Relaxed structures: R-3m NaErS2(0001) on Pmn21 Ag3PSe4(010)

4 cells of NaErS2(0001) on 1 of Ag3PSe4(010), with [1-100] along [001]; the film is strained by +1.8% and +0.6% in the plane and −0.9% along its normal. The learned potential PET-MAD placed the film on the substrate, for up to three pairs of terminations. DFT then relaxed up to 6 Å on each side of the interface, with the rest of the substrate held and the rest of the film rigid, and the same atoms of each slab alone.

The interface (24 Ag, 12 Er, 12 Na, 8 P, 24 S and 32 Se atoms), relaxed in r2SCAN+rVV10:
112
Lattice="6.8173 0 0 0 7.9721 0 0 0 60.48" pbc="T T F"
Se 3.828 1.784 6.645
Se 3.832 6.195 6.643
Se 0.912 7.962 7.634
P 3.138 0.003 7.788
Ag 6.082 2.116 7.789
Ag 6.08 5.837 7.776
Ag 3.67 3.989 8.148
Se 0.799 3.983 8.677
Se 4.055 0.003 9.847
Ag 6.797 0 10.118
Se 4.387 3.985 10.681
P 6.618 3.987 10.658
Ag 3.01 1.806 11.412
Ag 3.01 6.166 11.412
Se 0.468 2.17 11.739
Se 0.468 5.802 11.739
Se 3.877 1.816 13.948
Se 3.877 6.157 13.948
Ag 6.419 2.18 14.276
Ag 6.419 5.792 14.276
Se 0.975 0 15.024
P 3.195 0 15.068
Ag 3.405 3.986 15.393
Se 0.72 3.986 15.768
Se 4.129 0 17.086
Ag 6.814 0 17.46
Se 4.384 3.986 17.829
P 6.604 3.986 17.786
Ag 3.01 1.806 18.578
Ag 3.01 6.166 18.578
Se 0.468 2.17 18.905
Se 0.468 5.802 18.905
Se 3.877 1.816 21.114
Se 3.877 6.157 21.114
Ag 6.419 2.18 21.442
Ag 6.419 5.792 21.442
Se 0.975 0 22.19
P 3.195 0 22.234
Ag 3.405 3.986 22.559
Se 0.72 3.986 22.934
Se 4.129 0 24.251
Ag 6.814 0 24.626
Se 4.384 3.986 24.995
P 6.604 3.986 24.952
Ag 3.01 1.806 25.744
Ag 3.01 6.166 25.744
Se 0.468 2.17 26.071
Se 0.468 5.802 26.071
Se 3.877 1.816 28.28
Se 3.877 6.157 28.28
Ag 6.419 2.18 28.608
Ag 6.419 5.792 28.608
P 3.214 0 29.382
Se 0.985 7.971 29.446
Ag 3.409 3.987 29.881
Se 0.696 3.987 30.121
Se 4.304 7.962 31.337
Ag 0.334 0.033 32.064
Ag 2.734 1.835 32.217
P 6.654 3.995 32.203
Ag 2.738 6.108 32.226
Se 4.388 3.972 32.364
Se 0.548 2.265 33.432
Se 0.514 5.754 33.404
Na 4.677 1.963 34.922
Na 4.669 5.887 34.931
S 5.814 7.91 36.334
S 2.419 1.92 36.374
S 5.807 3.924 36.391
S 2.42 5.923 36.382
Er 0.154 1.927 37.829
Er 0.154 5.918 37.83
Er 3.52 3.922 37.865
Er 3.526 7.907 37.857
S 4.685 1.926 39.324
S 1.248 3.922 39.326
S 4.686 5.918 39.325
S 1.249 7.909 39.324
Na 2.397 1.929 41.099
Na 5.806 3.922 41.099
Na 2.397 5.915 41.099
Na 5.806 7.908 41.099
S 0.13 1.929 42.866
S 3.539 3.922 42.866
S 0.13 5.915 42.866
S 3.539 7.908 42.866
Er 4.671 1.929 44.343
Er 1.262 3.922 44.343
Er 4.671 5.915 44.343
Er 1.262 7.908 44.343
S 2.392 1.928 45.82
S 5.801 3.921 45.82
S 2.392 5.914 45.82
S 5.801 7.907 45.82
Na 0.125 1.929 47.587
Na 3.534 3.922 47.587
Na 0.125 5.915 47.587
Na 3.534 7.908 47.587
S 4.643 1.929 49.363
S 1.283 3.922 49.36
S 4.643 5.915 49.363
S 1.283 7.908 49.36
Er 5.821 3.919 50.841
Er 5.821 7.905 50.841
Er 2.366 1.925 50.901
Er 2.366 5.911 50.901
S 0.102 1.929 52.356
S 3.536 3.921 52.415
S 0.102 5.915 52.356
S 3.536 7.907 52.415
Na 4.677 1.927 53.764
Na 4.677 5.913 53.764

The strained slab of R-3m NaErS2(0001) alone (12 Er, 12 Na and 24 S atoms), relaxed in r2SCAN+rVV10:
48
Lattice="6.8173 0 0 0 7.9721 0 0 0 32" pbc="T T F"
Na 4.686 1.924 6.641
Na 4.686 5.91 6.641
S 2.442 1.924 8.042
S 5.835 3.917 7.986
S 2.442 5.91 8.042
S 5.835 7.903 7.986
Er 0.184 1.924 9.473
Er 3.541 3.917 9.519
Er 0.184 5.91 9.473
Er 3.541 7.903 9.519
S 4.718 1.924 10.975
S 1.265 3.917 10.974
S 4.718 5.91 10.975
S 1.265 7.903 10.974
Na 2.421 1.925 12.754
Na 5.83 3.918 12.754
Na 2.421 5.911 12.754
Na 5.83 7.904 12.754
S 0.154 1.925 14.521
S 3.562 3.918 14.521
S 0.154 5.911 14.521
S 3.562 7.904 14.521
Er 4.694 1.925 15.998
Er 1.286 3.918 15.998
Er 4.694 5.911 15.998
Er 1.286 7.904 15.998
S 2.416 1.924 17.475
S 5.824 3.917 17.475
S 2.416 5.91 17.475
S 5.824 7.903 17.475
Na 0.148 1.925 19.242
Na 3.557 3.918 19.242
Na 0.148 5.911 19.242
Na 3.557 7.904 19.242
S 4.666 1.925 21.018
S 1.306 3.917 21.015
S 4.666 5.911 21.018
S 1.306 7.904 21.015
Er 5.844 3.915 22.496
Er 5.844 7.901 22.496
Er 2.39 1.921 22.556
Er 2.39 5.907 22.556
S 0.125 1.924 24.011
S 0.125 5.91 24.011
S 3.559 3.917 24.07
S 3.559 7.903 24.07
Na 4.7 1.923 25.419
Na 4.7 5.909 25.419
